Relaxed surfaces of VNb3N4 (P63/mmc)

Miller indices refer to the conventional cell with roughly a = 3.0 Å, c = 21.9 Å. A slab's termination, or an adsorbate's site, needn't be the most stable one. Unless it was free, the lattice is the bulk crystal's, which may come from another functional.

A (10-10) slab (32 N, 24 Nb and 8 V atoms, net moment 0.1 μB), relaxed in r2SCAN:
64
Lattice="2.9577 0 0 0 21.8966 0 0 0 25.7727" pbc="T T F"
Nb 1.479 16.414 7.506
Nb 1.479 13.526 7.566
Nb 1.479 19.312 7.558
N 0 12.199 8.216
N 0 20.645 8.223
N 0 15.007 8.341
N 0 17.824 8.336
V 1.479 11.062 9.156
V 1.479 21.788 9.155
N 0 1.187 9.795
N 0 9.769 9.8
N 0 4.028 9.966
N 0 6.927 9.969
Nb 0 13.571 10.047
Nb 0 16.422 10.045
Nb 0 19.274 10.036
Nb 1.479 2.611 10.555
Nb 1.479 5.477 10.573
Nb 1.479 8.343 10.561
N 1.479 12.217 10.835
N 1.479 20.627 10.83
N 1.479 15.004 10.898
N 1.479 17.841 10.893
V 0 0.025 11.578
V 0 10.925 11.583
N 1.479 1.264 12.347
N 1.479 4.053 12.316
N 1.479 6.9 12.319
N 1.479 9.687 12.353
Nb 1.479 13.557 12.619
Nb 1.479 16.424 12.614
Nb 1.479 19.29 12.614
Nb 0 2.608 13.154
Nb 0 5.475 13.159
Nb 0 8.342 13.159
N 0 12.212 13.426
N 0 20.635 13.42
N 0 15.001 13.457
N 0 17.848 13.453
V 1.479 10.973 14.195
V 1.479 21.873 14.19
N 0 1.269 14.938
N 0 4.056 14.875
N 0 6.892 14.88
N 0 9.679 14.943
Nb 0 13.559 15.218
Nb 0 16.425 15.2
Nb 0 19.291 15.212
Nb 1.479 2.623 15.726
Nb 1.479 5.473 15.727
Nb 1.479 8.326 15.737
N 1.479 14.976 15.806
N 1.479 17.875 15.804
N 1.479 12.136 15.977
N 1.479 20.717 15.972
V 0 0.113 16.617
V 0 10.84 16.617
N 1.479 4.059 17.431
N 1.479 6.876 17.436
N 1.479 9.697 17.55
N 1.479 1.25 17.557
Nb 0 2.578 18.207
Nb 0 8.363 18.214
Nb 0 5.466 18.266

A (10-12) slab (48 N, 36 Nb and 12 V atoms), relaxed in r2SCAN:
96
Lattice="2.9577 0 0 0 22.4906 0 0 0 32.9791" pbc="T T F"
Nb 0 18.165 7.6
N 1.479 19.54 8.092
Nb 0 15.246 8.191
N 1.479 16.851 8.619
N 1.479 14.08 9.137
Nb 1.479 21.339 9.314
N 0 0.323 9.697
Nb 1.479 18.573 10.007
V 0 13.123 10.313
V 1.479 1.709 10.359
N 0 20.152 10.494
N 0 3.111 10.614
Nb 1.479 15.789 10.601
N 0 17.371 11.135
N 1.479 11.998 11.231
Nb 1.479 4.477 11.379
N 0 14.644 11.677
Nb 0 21.915 11.773
N 1.479 9.269 12.081
N 1.479 0.934 12.224
Nb 0 10.819 12.327
Nb 0 19.142 12.48
N 1.479 6.364 12.592
V 0 2.358 12.686
V 1.479 13.555 12.701
Nb 0 8.031 12.973
N 1.479 20.717 12.959
Nb 0 16.335 13.109
N 1.479 3.723 13.27
N 1.479 17.938 13.623
N 0 12.524 13.746
Nb 0 5.272 13.763
N 1.479 15.202 14.191
Nb 1.479 0.029 14.262
N 0 9.804 14.372
N 0 1.539 14.715
Nb 1.479 11.41 14.867
N 0 7.053 15.034
Nb 1.479 19.723 14.957
V 0 14.168 15.231
V 1.479 2.925 15.255
N 0 21.306 15.439
Nb 1.479 8.623 15.52
Nb 1.479 16.922 15.602
N 0 4.328 15.749
N 0 18.53 16.112
Nb 1.479 5.839 16.238
N 1.479 13.144 16.278
Nb 0 0.608 16.741
N 0 15.794 16.702
N 1.479 10.408 16.868
N 1.479 2.119 17.231
Nb 0 12.015 17.378
N 1.479 7.632 17.541
Nb 0 20.314 17.46
V 0 3.522 17.724
V 1.479 14.77 17.749
N 1.479 21.885 17.946
Nb 0 9.214 18.023
Nb 0 17.528 18.113
N 1.479 4.908 18.265
N 1.479 19.134 18.607
Nb 0 6.418 18.718
N 0 13.736 18.789
Nb 1.479 1.175 19.217
N 1.479 16.414 19.235
N 0 11 19.357
N 0 2.724 19.709
Nb 1.479 12.603 19.871
N 0 8.221 20.021
Nb 1.479 20.907 20.006
V 1.479 4.089 20.294
V 0 15.383 20.279
N 0 0.083 20.388
Nb 1.479 9.796 20.5
Nb 1.479 18.119 20.653
N 0 5.514 20.756
N 0 19.669 20.899
Nb 1.479 7.022 21.207
N 1.479 14.294 21.304
Nb 0 1.971 21.601
N 0 16.94 21.749
N 1.479 11.567 21.845
N 1.479 3.336 22.366
Nb 0 13.149 22.379
N 1.479 8.785 22.485
V 0 4.738 22.62
V 1.479 15.815 22.667
Nb 0 10.365 22.973
N 1.479 6.124 23.282
Nb 0 7.599 23.665
N 0 14.858 23.843
N 0 12.087 24.362
Nb 1.479 13.692 24.79
N 0 9.397 24.887
Nb 1.479 10.773 25.38

A (0001) slab (16 N, 12 Nb and 4 V atoms), relaxed in r2SCAN:
32
Lattice="2.9577 0 0 0 5.1346 0 0 0 36.6766" pbc="T T F"
V 0 0.207 7.772
N 1.479 4.423 8.611
N 0 1.749 8.714
Nb 0 3.473 9.948
Nb 1.479 0.941 10.046
N 1.479 4.336 11.449
N 0 1.784 11.477
Nb 1.479 0.92 12.891
Nb 0 3.489 12.87
N 0 1.781 14.312
N 1.479 4.341 14.305
Nb 1.479 0.92 15.758
Nb 0 3.487 15.754
N 0 1.764 17.111
N 1.479 4.33 17.109
V 0 0.004 18.353
V 1.479 2.573 18.354
N 1.479 0.812 19.596
N 0 3.381 19.598
Nb 0 1.657 20.949
Nb 1.479 4.224 20.953
N 1.479 0.795 22.395
N 0 3.37 22.402
Nb 0 1.656 23.816
Nb 1.479 4.222 23.837
N 1.479 0.792 25.23
N 0 3.375 25.258
Nb 0 1.635 26.661
Nb 1.479 4.238 26.759
N 1.479 0.828 27.993
N 0 3.288 28.096
V 1.479 2.369 28.935

A (11-28) slab (64 N, 48 Nb and 16 V atoms), relaxed in r2SCAN:
128
Lattice="5.1346 0 0 0 24.8883 0 0 0 26.621" pbc="T T F"
Nb 0.961 1.403 7.587
Nb 4.178 13.848 7.587
N 3.164 12.107 8.093
N 1.976 24.551 8.094
N 4.587 2.688 8.228
N 0.552 15.132 8.228
Nb 3.635 0.836 8.754
Nb 0.893 4.056 8.828
Nb 1.504 13.28 8.754
Nb 4.247 16.5 8.828
V 2.333 10.473 8.994
V 2.806 22.917 8.994
N 1.872 2.136 9.393
N 1.651 8.662 9.403
N 0.728 11.401 9.449
N 3.268 14.58 9.393
N 3.488 21.106 9.403
N 4.411 23.845 9.449
N 4.543 5.305 9.537
N 0.596 17.749 9.537
Nb 0.998 0.133 10.031
Nb 3.577 3.419 10.013
Nb 4.141 12.578 10.031
Nb 1.563 15.863 10.013
Nb 0.859 6.786 10.083
Nb 4.28 19.23 10.083
V 0.063 9.599 10.219
V 5.076 22.043 10.219
N 4.398 1.444 10.72
N 1.857 4.703 10.681
N 3.316 10.7 10.659
N 0.742 13.888 10.72
N 3.283 17.147 10.681
N 1.823 23.144 10.659
N 4.348 7.871 10.77
N 0.792 20.316 10.77
V 2.606 8.861 11.231
V 2.533 21.305 11.231
Nb 3.539 5.971 11.348
Nb 1.6 18.415 11.349
Nb 0.987 2.704 11.351
Nb 1.597 11.913 11.372
Nb 4.152 15.149 11.351
Nb 3.542 24.357 11.372
N 1.826 0.747 12.007
N 4.391 3.968 12.014
N 1.781 7.139 12.006
N 0.786 10.024 12
N 3.314 13.191 12.007
N 0.749 16.412 12.014
N 3.359 19.583 12.007
N 4.353 22.468 12
Nb 3.542 2.008 12.658
Nb 0.952 5.261 12.669
V 0.017 8.202 12.656
Nb 4.178 11.189 12.653
Nb 1.597 14.452 12.658
Nb 4.187 17.705 12.669
V 5.123 20.646 12.656
Nb 0.961 23.634 12.653
N 4.405 0.036 13.324
N 1.837 3.269 13.297
N 4.348 6.434 13.344
N 3.359 9.316 13.277
N 0.735 12.481 13.324
N 3.302 15.713 13.297
N 0.792 18.878 13.344
N 1.78 21.76 13.277
Nb 0.975 1.298 13.963
Nb 3.528 4.56 13.968
V 2.556 7.548 13.965
Nb 1.62 10.489 13.952
Nb 4.164 13.742 13.963
Nb 1.611 17.004 13.968
V 2.584 19.992 13.965
Nb 3.519 22.933 13.952
N 4.393 2.558 14.614
N 1.786 5.726 14.621
N 0.792 8.611 14.614
N 3.316 11.782 14.607
N 0.746 15.002 14.614
N 3.354 18.17 14.621
N 4.348 21.055 14.615
N 1.823 24.226 14.607
Nb 0.975 3.837 15.249
Nb 4.165 16.281 15.249
Nb 3.555 0.601 15.27
Nb 4.167 9.779 15.272
Nb 1.585 13.045 15.27
Nb 0.972 22.223 15.272
V 5.101 6.889 15.39
V 0.039 19.333 15.39
N 1.831 1.862 15.901
N 3.359 7.878 15.851
N 0.716 11.047 15.94
N 3.309 14.306 15.901
N 1.78 20.322 15.851
N 4.424 23.491 15.94
N 4.391 5.05 15.962
N 0.749 17.494 15.962
V 2.509 6.15 16.402
V 2.63 18.594 16.402
Nb 1.713 8.964 16.538
Nb 3.426 21.407 16.538
Nb 3.566 3.172 16.59
Nb 4.13 12.331 16.608
Nb 1.574 15.616 16.59
Nb 1.009 24.775 16.608
N 3.163 10.445 17.083
N 1.976 22.889 17.083
N 4.439 1.17 17.228
N 1.844 4.348 17.172
N 0.921 7.088 17.218
N 0.701 13.614 17.228
N 3.295 16.792 17.172
N 4.219 19.532 17.218
V 0.239 5.277 17.627
V 4.901 17.721 17.627
Nb 1.68 11.693 17.793
Nb 3.46 24.138 17.793
Nb 1.068 2.47 17.867
Nb 4.072 14.914 17.867
N 2.02 0.618 18.393
N 3.119 13.062 18.393
N 4.543 3.643 18.527
N 0.596 16.087 18.527
Nb 3.528 1.902 19.034
Nb 1.611 14.346 19.034
